Relaxed crystal structures

W2O3(PO4)2 (P21/m), relaxed in r2SCAN:
{"group": "P2_1/m", "cell": {"a": 7.845, "b": 12.541, "c": 7.853, "beta": 92.47}, "sites": [["W", "2e", 0.3601, 0.25, 0.6989], ["W", "2e", 0.6353, 0.25, 0.3086], ["W", "4f", 0.1535, 0.0032, 0.1905], ["P", "2e", 0.0729, 0.25, 0.3464], ["P", "2e", 0.7503, 0.25, 0.8952], ["P", "4f", 0.2513, 0.0044, 0.6154], ["O", "2a", 0, 0, 0], ["O", "2e", 0.2069, 0.25, 0.8434], ["O", "2e", 0.2082, 0.25, 0.4938], ["O", "2e", 0.4496, 0.25, 0.1901], ["O", "2e", 0.5551, 0.25, 0.852], ["O", "2e", 0.5603, 0.25, 0.5176], ["O", "2e", 0.7782, 0.25, 0.0857], ["O", "2e", 0.8964, 0.25, 0.4127], ["O", "4f", 0.0742, 0.0267, 0.6691], ["O", "4f", 0.1044, 0.1514, 0.2346], ["O", "4f", 0.1692, 0.6523, 0.1869], ["O", "4f", 0.2617, 0.5043, 0.42], ["O", "4f", 0.3312, 0.5952, 0.6976], ["O", "4f", 0.3332, 0.0252, 0.0855], ["O", "4f", 0.3729, 0.0977, 0.6686]]}

Ho2ZnS4 (Pnma), relaxed in r2SCAN:
{"group": "Pnma", "cell": {"a": 13.429, "b": 7.833, "c": 6.285}, "sites": [["Ho", "4a", 0, 0, 0], ["Ho", "4c", 0.2339, 0.25, 0.4948], ["Zn", "4c", 0.4082, 0.25, 0.9113], ["S", "4c", 0.0696, 0.25, 0.7427], ["S", "4c", 0.4098, 0.25, 0.2741], ["S", "8d", 0.1681, 0.5143, 0.2448]]}
